Relaxed structures: Ibam SiSe2(010) on I-42d AgInS2(110)

4 cells of SiSe2(010) on 3 of AgInS2(110), with [001] along [001]; the film is strained by +3.8% and −4.0% in the plane and −0.2% along its normal. The learned potential PET-MAD placed the film on the substrate, for up to three pairs of terminations. DFT then relaxed up to 6 Å on each side of the interface, with the rest of the substrate held and the rest of the film rigid, and the same atoms of each slab alone.

The interface (33 Ag, 33 In, 66 S, 64 Se and 32 Si atoms), relaxed in r2SCAN+rVV10:
228
Lattice="-9.0245 6.6801 0 -2.9049 -13.3603 0 0 0 56" pbc="T T F"
S -9.6 -5.915 7.403
S -2.615 -5.915 7.403
S -4.655 0.765 7.403
S -4.989 -9.236 7.916
S -7.028 -2.556 7.916
S -9.068 4.124 7.916
In -11.495 -6.899 8.414
In -4.511 -6.899 8.414
In -6.55 -0.219 8.414
Ag -9.236 -3.738 8.453
Ag -2.251 -3.738 8.453
Ag -4.291 2.942 8.453
Ag -8.729 -6.532 9.678
Ag -1.745 -6.532 9.678
Ag -3.785 0.148 9.678
In -3.92 -10.139 9.934
S -6.166 -5.915 9.929
In -5.96 -3.458 9.934
S -8.205 0.765 9.929
S -1.221 0.765 9.929
In -7.999 3.222 9.934
S -10.677 -2.454 10.044
S -3.692 -2.454 10.044
S -5.732 4.226 10.044
In -7.417 -10.005 12.013
S -5.067 -9.257 11.965
Ag -4.92 -6.724 12.032
S -9.526 -5.808 12.026
S -2.542 -5.808 12.026
In -9.457 -3.325 12.013
In -2.473 -3.325 12.013
S -7.107 -2.577 11.965
Ag -6.96 -0.044 12.032
S -4.581 0.873 12.026
S -9.147 4.103 11.965
Ag -9 6.637 12.032
S -8.52 -9.151 14.046
S -10.56 -2.471 14.046
S -3.575 -2.471 14.046
Ag -3.925 -10.02 14.089
In -8.437 -6.68 14.089
In -1.453 -6.68 14.089
S -6.098 -5.879 14.132
Ag -5.965 -3.34 14.089
In -3.492 0 14.089
S -8.138 0.801 14.132
S -1.153 0.801 14.132
Ag -8.005 3.34 14.089
S -9.59 -5.879 16.124
S -2.606 -5.879 16.124
S -4.646 0.801 16.124
S -5.028 -9.151 16.209
In -4.945 -6.68 16.167
Ag -9.457 -3.34 16.167
Ag -2.472 -3.34 16.167
S -7.067 -2.471 16.209
In -6.985 0 16.167
In 0 0 16.167
Ag -4.512 3.34 16.167
S -9.107 4.209 16.209
S -4.008 -12.491 18.202
In -3.925 -10.02 18.245
Ag -8.437 -6.68 18.245
Ag -1.453 -6.68 18.245
S -6.048 -5.811 18.202
In -5.965 -3.34 18.245
Ag -3.492 0 18.245
S -8.087 0.869 18.202
In -8.005 3.34 18.245
S -10.61 -2.539 18.287
S -3.626 -2.539 18.287
S -5.666 4.141 18.287
S -5.078 -9.219 20.28
Ag -4.945 -6.68 20.322
In -9.457 -3.34 20.322
In -2.472 -3.34 20.322
S -7.118 -2.539 20.28
Ag -6.985 0 20.322
Ag 0 0 20.322
In -4.512 3.34 20.322
S -9.158 4.141 20.28
S -9.54 -5.811 20.365
S -2.555 -5.811 20.365
S -4.595 0.869 20.365
Ag -3.925 -10.02 22.4
S -8.52 -9.151 22.358
In -8.437 -6.68 22.4
In -1.453 -6.68 22.4
S -6.098 -5.879 22.443
Ag -5.965 -3.34 22.4
S -10.56 -2.471 22.358
S -3.575 -2.471 22.358
In -3.492 0 22.4
S -8.138 0.801 22.443
S -1.153 0.801 22.443
Ag -8.005 3.34 22.4
Ag -7.345 -10.044 24.436
S -9.631 -5.826 24.4
S -4.982 -9.128 24.5
In -4.948 -6.657 24.478
S -2.587 -5.905 24.486
Ag -2.517 -3.362 24.504
Ag -9.449 -3.264 24.522
In -7.012 -0.017 24.475
In -0.02 -0.013 24.469
S -4.658 0.781 24.455
S -9.134 4.203 24.495
S -7.019 -2.481 24.55
S -4.097 -12.439 26.443
S -6.157 -5.763 26.444
In -3.799 -9.976 26.512
S -8.58 -9.063 26.464
S -8.191 0.859 26.473
In -7.95 3.321 26.485
In -5.87 -3.307 26.6
S -3.558 -2.415 26.643
Ag -8.699 -6.426 26.671
S -10.544 -2.356 26.656
Ag -3.708 0.187 26.768
Ag -1.729 -6.404 26.885
Ag -11.5 -6.791 28.019
In -4.228 3.036 27.951
Ag -4.58 -6.688 28.14
Ag -6.548 -0.102 28.102
In -9.189 -3.615 28.269
In -2.211 -3.47 28.423
S -5.056 -9.168 28.46
S -8.959 4.126 28.569
S -7.014 -2.553 28.656
S -9.453 -5.859 28.955
S -4.519 0.935 29.005
S -2.576 -5.726 29.127
Se -2.268 -1.349 30.681
Se -5.463 -5.693 31.352
Se -9.663 -2.386 31.451
Se -9.627 1.993 31.628
Se -5.974 3.049 31.588
Se -5.981 -0.873 31.709
Se -4.426 -9.307 31.774
Se -9.137 -6.147 32.247
Si -1.481 -2.75 32.357
Si -3.839 -1.078 32.358
Si -2.471 -8.936 32.823
Si -4.738 -7.306 32.779
Si -5.619 1.127 32.769
Si -7.887 2.873 32.81
Si -7.053 -5.73 32.987
Si -9.266 -4.035 33.007
Se -3.468 0.903 33.451
Se -8.755 4.842 33.526
Se -3.363 -2.9 33.64
Se -2.722 -6.883 33.75
Se -7.258 -3.703 34.016
Se -6.408 -7.436 34.317
Se -11.084 -3.891 34.342
Se -7.251 1.314 34.351
Se -4.61 -9.424 36.496
Se -9.122 -6.084 36.496
Se -4.704 -4.851 36.496
Se -9.216 -1.511 36.496
Se -5.413 -1.074 36.496
Se -0.995 0.159 36.496
Se -9.926 2.266 36.496
Se -5.507 3.499 36.496
Si -4.257 -11.314 37.706
Si -6.511 -9.643 37.718
Si -8.769 -7.974 37.706
Si -11.023 -6.303 37.718
Si -2.802 -4.633 37.718
Si -5.06 -2.964 37.706
Si -7.314 -1.293 37.718
Si -9.573 0.376 37.706
Se -6.871 -7.756 38.933
Se -2.448 -6.52 38.93
Se -11.383 -4.416 38.933
Se -6.961 -3.18 38.93
Se -3.162 -2.746 38.933
Se -7.675 0.594 38.933
Se -3.252 1.83 38.93
Se -7.764 5.17 38.93
Se -4.302 -9.026 41.305
Se -8.814 -5.686 41.305
Se -5.011 -5.249 41.305
Se -9.524 -1.909 41.305
Se -5.105 -0.676 41.305
Se -1.303 -0.239 41.305
Se -9.618 2.664 41.305
Se -5.815 3.101 41.305
Si -2.4 -8.808 42.528
Si -4.659 -7.139 42.516
Si -6.912 -5.468 42.528
Si -9.171 -3.799 42.516
Si -0.95 -2.129 42.516
Si -3.204 -0.458 42.528
Si -5.462 1.211 42.516
Si -7.716 2.883 42.528
Se -6.559 -7.355 43.739
Se -2.76 -6.921 43.742
Se -11.071 -4.015 43.739
Se -7.273 -3.581 43.742
Se -2.85 -2.345 43.739
Se -7.363 0.995 43.739
Se -3.564 1.429 43.742
Se -8.076 4.769 43.742
Se -4.617 -9.444 46.117
Se -9.129 -6.104 46.117
Se -4.7 -4.839 46.115
Se -9.213 -1.499 46.115
Se -5.421 -1.094 46.117
Se -0.992 0.171 46.115
Se -9.933 2.246 46.117
Se -5.504 3.511 46.115
Si -4.259 -11.317 47.347
Si -6.514 -9.645 47.345
Si -8.771 -7.977 47.347
Si -11.026 -6.305 47.345
Si -2.805 -4.635 47.345
Si -5.063 -2.967 47.347
Si -7.317 -1.295 47.345
Si -9.575 0.373 47.347
Se -6.885 -7.787 48.587
Se -2.442 -6.5 48.581
Se -11.397 -4.447 48.587
Se -6.954 -3.16 48.581
Se -3.177 -2.777 48.587
Se -7.689 0.563 48.587
Se -3.246 1.851 48.581
Se -7.758 5.191 48.581

The strained slab of Ibam SiSe2(010) alone (64 Se and 32 Si atoms), relaxed in r2SCAN+rVV10:
96
Lattice="-9.0245 6.6801 0 -2.9049 -13.3603 0 0 0 30.72" pbc="T T F"
Se -1.595 -0.622 6.711
Se -5.147 -5.362 6.891
Se -4.12 -8.992 7.002
Se -9.498 2.464 7.048
Se -8.912 -5.609 7.135
Se -5.36 -0.665 7.106
Se -9.371 -1.812 7.231
Se -5.75 3.135 7.208
Si -1.075 -2.32 8.123
Si -3.353 -0.664 8.147
Si -4.653 -7.146 8.199
Si -2.311 -8.695 8.341
Si -6.949 -5.528 8.258
Si -9.112 -3.738 8.402
Si -5.441 1.217 8.379
Si -7.69 2.91 8.354
Se -2.976 -2.555 9.344
Se -6.544 -7.429 9.426
Se -3.434 1.222 9.426
Se -8.267 4.838 9.393
Se -2.805 -6.798 9.476
Se -11.011 -3.853 9.638
Se -7.175 -3.687 9.575
Se -7.269 1.146 9.723
Se -4.591 -9.412 11.918
Se -9.103 -6.072 11.918
Se -4.684 -4.839 11.918
Se -9.197 -1.499 11.918
Se -5.394 -1.062 11.918
Se -0.976 0.171 11.918
Se -9.906 2.278 11.918
Se -5.488 3.511 11.918
Si -4.238 -11.302 13.128
Si -6.492 -9.63 13.14
Si -8.75 -7.962 13.128
Si -11.004 -6.29 13.14
Si -2.783 -4.62 13.14
Si -5.041 -2.951 13.128
Si -7.295 -1.28 13.14
Si -9.554 0.389 13.128
Se -6.852 -7.744 14.355
Se -2.429 -6.508 14.352
Se -11.364 -4.404 14.355
Se -6.941 -3.168 14.352
Se -3.143 -2.734 14.355
Se -7.655 0.606 14.355
Se -3.233 1.842 14.352
Se -7.745 5.182 14.352
Se -4.283 -9.014 16.727
Se -8.795 -5.674 16.727
Se -4.992 -5.237 16.727
Se -9.505 -1.897 16.727
Se -5.086 -0.664 16.727
Se -1.284 -0.227 16.727
Se -9.598 2.676 16.727
Se -5.796 3.113 16.727
Si -2.381 -8.796 17.95
Si -4.639 -7.127 17.938
Si -6.893 -5.455 17.95
Si -9.152 -3.787 17.938
Si -0.931 -2.116 17.938
Si -3.185 -0.445 17.95
Si -5.443 1.224 17.938
Si -7.697 2.895 17.95
Se -6.54 -7.343 19.161
Se -2.741 -6.909 19.164
Se -11.052 -4.003 19.161
Se -7.253 -3.569 19.164
Se -2.831 -2.333 19.161
Se -7.343 1.007 19.161
Se -3.545 1.441 19.164
Se -8.057 4.781 19.164
Se -4.598 -9.432 21.539
Se -9.11 -6.091 21.539
Se -4.681 -4.826 21.537
Se -9.194 -1.486 21.537
Se -5.402 -1.081 21.539
Se -0.973 0.184 21.537
Se -9.914 2.259 21.539
Se -5.485 3.524 21.537
Si -4.24 -11.305 22.768
Si -6.495 -9.633 22.767
Si -8.752 -7.965 22.768
Si -11.007 -6.293 22.767
Si -2.786 -4.623 22.767
Si -5.044 -2.955 22.768
Si -7.298 -1.283 22.767
Si -9.556 0.385 22.768
Se -6.866 -7.775 24.009
Se -2.423 -6.487 24.002
Se -11.378 -4.435 24.009
Se -6.935 -3.147 24.002
Se -3.157 -2.765 24.009
Se -7.67 0.576 24.009
Se -3.227 1.863 24.002
Se -7.739 5.203 24.002
